Relaxed structures from a DFT study of O at the Σ3 (111)[1-10] symmetric tilt grain boundary in fcc Cu

They can include metastable forms and reference structures, such as a clean host or a free molecule. Learned potentials proposed many of the starting structures, and made any amorphous part.

A slab (Cu144O), relaxed in r2SCAN with the first 12 atoms held:
145
Lattice="7.5851 -4.3793 0 7.5851 4.3793 0 0 0 35.64" pbc="T T F"
Cu 5.057 -2.19 18.85
Cu 7.586 -2.19 18.85
Cu 10.114 -2.19 18.85
Cu 1.265 0 18.85
Cu 3.793 0 18.85
Cu 6.322 0 18.85
Cu 8.85 0 18.85
Cu 11.378 0 18.85
Cu 13.907 0 18.85
Cu 5.057 2.189 18.85
Cu 7.586 2.189 18.85
Cu 10.114 2.189 18.85
O 8.85 -2.927 5.332
Cu 7.515 -2.158 6.391
Cu 10.185 -2.156 6.39
Cu 1.264 -0.09 6.39
Cu 5.038 -2.198 6.499
Cu 3.826 -0.027 6.509
Cu 6.312 0.008 6.498
Cu 8.85 0.029 6.509
Cu 11.389 0.008 6.498
Cu 13.875 -0.027 6.51
Cu 5.077 2.181 6.498
Cu 7.577 2.164 6.498
Cu 10.123 2.164 6.498
Cu 7.592 -3.654 8.506
Cu 3.787 -1.464 8.541
Cu 6.337 -1.477 8.501
Cu 8.85 -1.475 8.506
Cu 11.362 -1.476 8.5
Cu 2.522 0.726 8.506
Cu 5.051 0.725 8.541
Cu 7.585 0.715 8.541
Cu 10.114 0.715 8.541
Cu 12.648 0.725 8.541
Cu 6.327 2.915 8.541
Cu 8.849 2.93 8.5
Cu 6.327 -2.929 10.583
Cu 8.851 -2.927 10.578
Cu 2.528 -0.735 10.584
Cu 5.067 -0.743 10.58
Cu 7.59 -0.741 10.583
Cu 10.113 -0.742 10.584
Cu 12.636 -0.743 10.581
Cu 3.791 1.452 10.584
Cu 6.323 1.452 10.584
Cu 8.851 1.462 10.58
Cu 11.38 1.451 10.583
Cu 7.589 3.645 10.584
Cu 5.058 -2.197 12.649
Cu 7.587 -2.196 12.65
Cu 10.113 -2.196 12.65
Cu 1.265 -0.004 12.65
Cu 3.796 -0.008 12.645
Cu 6.323 -0.006 12.649
Cu 8.85 -0.003 12.645
Cu 11.376 -0.005 12.648
Cu 13.904 -0.007 12.645
Cu 5.056 2.181 12.648
Cu 7.584 2.185 12.648
Cu 10.115 2.186 12.648
Cu 7.584 -3.654 14.714
Cu 3.792 -1.464 14.715
Cu 6.32 -1.463 14.714
Cu 8.849 -1.462 14.714
Cu 11.378 -1.463 14.713
Cu 2.529 0.725 14.714
Cu 5.056 0.726 14.716
Cu 7.585 0.727 14.715
Cu 10.112 0.726 14.715
Cu 12.641 0.725 14.715
Cu 6.32 2.916 14.715
Cu 8.849 2.915 14.713
Cu 6.32 -2.92 16.779
Cu 8.848 -2.921 16.778
Cu 2.527 -0.732 16.78
Cu 5.055 -0.731 16.78
Cu 7.584 -0.732 16.779
Cu 10.113 -0.731 16.779
Cu 12.641 -0.731 16.782
Cu 3.792 1.459 16.779
Cu 6.32 1.458 16.779
Cu 8.848 1.458 16.781
Cu 11.377 1.458 16.779
Cu 7.584 3.647 16.779
Cu 6.321 -2.919 20.921
Cu 8.85 -2.919 20.919
Cu 2.528 -0.729 20.921
Cu 5.057 -0.729 20.92
Cu 7.585 -0.729 20.921
Cu 10.114 -0.729 20.921
Cu 12.643 -0.729 20.92
Cu 3.793 1.461 20.921
Cu 6.321 1.461 20.922
Cu 8.85 1.46 20.92
Cu 11.378 1.46 20.922
Cu 7.586 3.65 20.921
Cu 7.586 -3.648 22.986
Cu 3.793 -1.458 22.986
Cu 6.321 -1.458 22.986
Cu 8.85 -1.459 22.986
Cu 11.379 -1.458 22.986
Cu 2.529 0.731 22.986
Cu 5.057 0.731 22.986
Cu 7.586 0.731 22.986
Cu 10.114 0.731 22.986
Cu 12.643 0.731 22.986
Cu 6.322 2.921 22.986
Cu 8.85 2.92 22.986
Cu 5.056 -2.187 25.052
Cu 7.584 -2.187 25.052
Cu 10.113 -2.187 25.051
Cu 1.264 0.002 25.052
Cu 3.792 0.003 25.052
Cu 6.32 0.003 25.052
Cu 8.849 0.002 25.052
Cu 11.377 0.003 25.052
Cu 13.906 0.003 25.052
Cu 5.056 2.192 25.052
Cu 7.585 2.192 25.052
Cu 10.113 2.192 25.052
Cu 6.318 -2.915 27.112
Cu 8.846 -2.915 27.111
Cu 2.525 -0.726 27.112
Cu 5.054 -0.726 27.111
Cu 7.582 -0.726 27.112
Cu 10.11 -0.726 27.112
Cu 12.639 -0.725 27.111
Cu 3.79 1.464 27.112
Cu 6.318 1.464 27.112
Cu 8.846 1.464 27.111
Cu 11.375 1.464 27.112
Cu 7.582 3.654 27.112
Cu 7.584 -3.646 29.154
Cu 3.792 -1.457 29.154
Cu 6.32 -1.457 29.154
Cu 8.848 -1.457 29.154
Cu 11.377 -1.457 29.153
Cu 2.527 0.733 29.154
Cu 5.056 0.733 29.154
Cu 7.584 0.733 29.154
Cu 10.112 0.733 29.154
Cu 12.641 0.733 29.154
Cu 6.32 2.923 29.154
Cu 8.848 2.923 29.153

A slab (Cu144O), relaxed in r2SCAN with the first 12 atoms held:
145
Lattice="7.5851 -4.3793 0 7.5851 4.3793 0 0 0 35.64" pbc="T T F"
Cu 5.057 -2.19 18.85
Cu 7.586 -2.19 18.85
Cu 10.114 -2.19 18.85
Cu 1.265 0 18.85
Cu 3.793 0 18.85
Cu 6.322 0 18.85
Cu 8.85 0 18.85
Cu 11.378 0 18.85
Cu 13.907 0 18.85
Cu 5.057 2.189 18.85
Cu 7.586 2.189 18.85
Cu 10.114 2.189 18.85
Cu 5.05 -2.182 6.481
Cu 7.578 -2.182 6.48
Cu 10.106 -2.182 6.48
Cu 1.257 0.008 6.48
Cu 3.785 0.008 6.48
Cu 6.314 0.008 6.481
Cu 8.842 0.008 6.481
Cu 11.371 0.008 6.481
Cu 13.899 0.008 6.481
Cu 5.049 2.197 6.481
Cu 7.578 2.197 6.481
Cu 10.106 2.198 6.481
Cu 7.578 -3.642 8.522
Cu 3.785 -1.452 8.523
Cu 6.314 -1.452 8.522
Cu 8.842 -1.452 8.522
Cu 11.37 -1.452 8.522
Cu 2.521 0.738 8.522
Cu 5.049 0.738 8.523
Cu 7.577 0.737 8.523
Cu 10.106 0.738 8.523
Cu 12.634 0.738 8.523
Cu 6.313 2.927 8.523
Cu 8.842 2.927 8.523
Cu 6.318 -2.915 10.582
Cu 8.846 -2.915 10.581
Cu 2.525 -0.725 10.582
Cu 5.053 -0.725 10.582
Cu 7.582 -0.725 10.582
Cu 10.11 -0.725 10.582
Cu 12.638 -0.725 10.582
Cu 3.789 1.465 10.582
Cu 6.318 1.465 10.583
Cu 8.846 1.465 10.582
Cu 11.374 1.465 10.583
Cu 7.582 3.654 10.582
Cu 5.054 -2.185 12.648
Cu 7.582 -2.186 12.648
Cu 10.11 -2.186 12.648
Cu 1.261 0.004 12.648
Cu 3.79 0.004 12.647
Cu 6.318 0.004 12.648
Cu 8.846 0.004 12.648
Cu 11.375 0.004 12.647
Cu 13.903 0.004 12.648
Cu 5.053 2.194 12.647
Cu 7.582 2.194 12.647
Cu 10.11 2.194 12.647
Cu 7.581 -3.646 14.715
Cu 3.789 -1.456 14.714
Cu 6.317 -1.456 14.715
Cu 8.846 -1.456 14.714
Cu 11.374 -1.456 14.714
Cu 2.525 0.734 14.714
Cu 5.053 0.734 14.714
Cu 7.582 0.734 14.714
Cu 10.11 0.734 14.714
Cu 12.638 0.733 14.714
Cu 6.317 2.923 14.714
Cu 8.845 2.923 14.714
Cu 6.318 -2.917 16.78
Cu 8.846 -2.917 16.779
Cu 2.526 -0.727 16.779
Cu 5.053 -0.727 16.778
Cu 7.582 -0.727 16.78
Cu 10.111 -0.727 16.78
Cu 12.64 -0.727 16.779
Cu 3.79 1.462 16.779
Cu 6.318 1.462 16.78
Cu 8.847 1.462 16.779
Cu 11.375 1.462 16.78
Cu 7.582 3.652 16.78
Cu 6.322 -2.92 20.92
Cu 8.851 -2.92 20.922
Cu 2.529 -0.73 20.92
Cu 5.059 -0.73 20.921
Cu 7.587 -0.73 20.92
Cu 10.114 -0.731 20.92
Cu 12.643 -0.731 20.924
Cu 3.793 1.46 20.92
Cu 6.323 1.46 20.918
Cu 8.851 1.46 20.924
Cu 11.379 1.459 20.918
Cu 7.587 3.65 20.92
Cu 7.586 -3.649 22.989
Cu 3.794 -1.46 22.983
Cu 6.324 -1.461 22.987
Cu 8.85 -1.46 22.989
Cu 11.376 -1.461 22.988
Cu 2.529 0.731 22.988
Cu 5.058 0.73 22.983
Cu 7.585 0.73 22.984
Cu 10.115 0.731 22.984
Cu 12.642 0.731 22.984
Cu 6.322 2.919 22.984
Cu 8.851 2.923 22.988
Cu 5.06 -2.193 25.049
Cu 3.796 -0.001 25.049
Cu 6.326 0 25.049
Cu 8.85 0.003 25.049
Cu 11.374 -0.001 25.048
Cu 13.904 0 25.049
Cu 5.055 2.188 25.049
Cu 7.585 2.195 25.048
Cu 10.115 2.194 25.049
Cu 7.588 -2.19 25.062
Cu 10.112 -2.19 25.06
Cu 1.265 0.003 25.061
Cu 6.331 -2.93 27.124
Cu 8.849 -2.918 27.134
Cu 2.534 -0.714 27.123
Cu 5.067 -0.734 27.095
Cu 7.6 -0.731 27.124
Cu 10.098 -0.731 27.123
Cu 12.632 -0.734 27.095
Cu 3.782 1.449 27.123
Cu 6.321 1.462 27.087
Cu 8.849 1.473 27.095
Cu 11.377 1.461 27.087
Cu 7.579 3.666 27.124
Cu 3.808 -1.471 29.131
Cu 6.295 -1.443 29.133
Cu 11.406 -1.443 29.133
Cu 5.076 0.725 29.131
Cu 7.583 0.75 29.132
Cu 10.118 0.75 29.131
Cu 12.625 0.725 29.132
Cu 6.308 2.908 29.131
Cu 8.851 2.889 29.133
Cu 7.521 -3.686 29.26
Cu 8.85 -1.383 29.26
Cu 2.594 0.694 29.26
O 8.85 -2.918 30.335
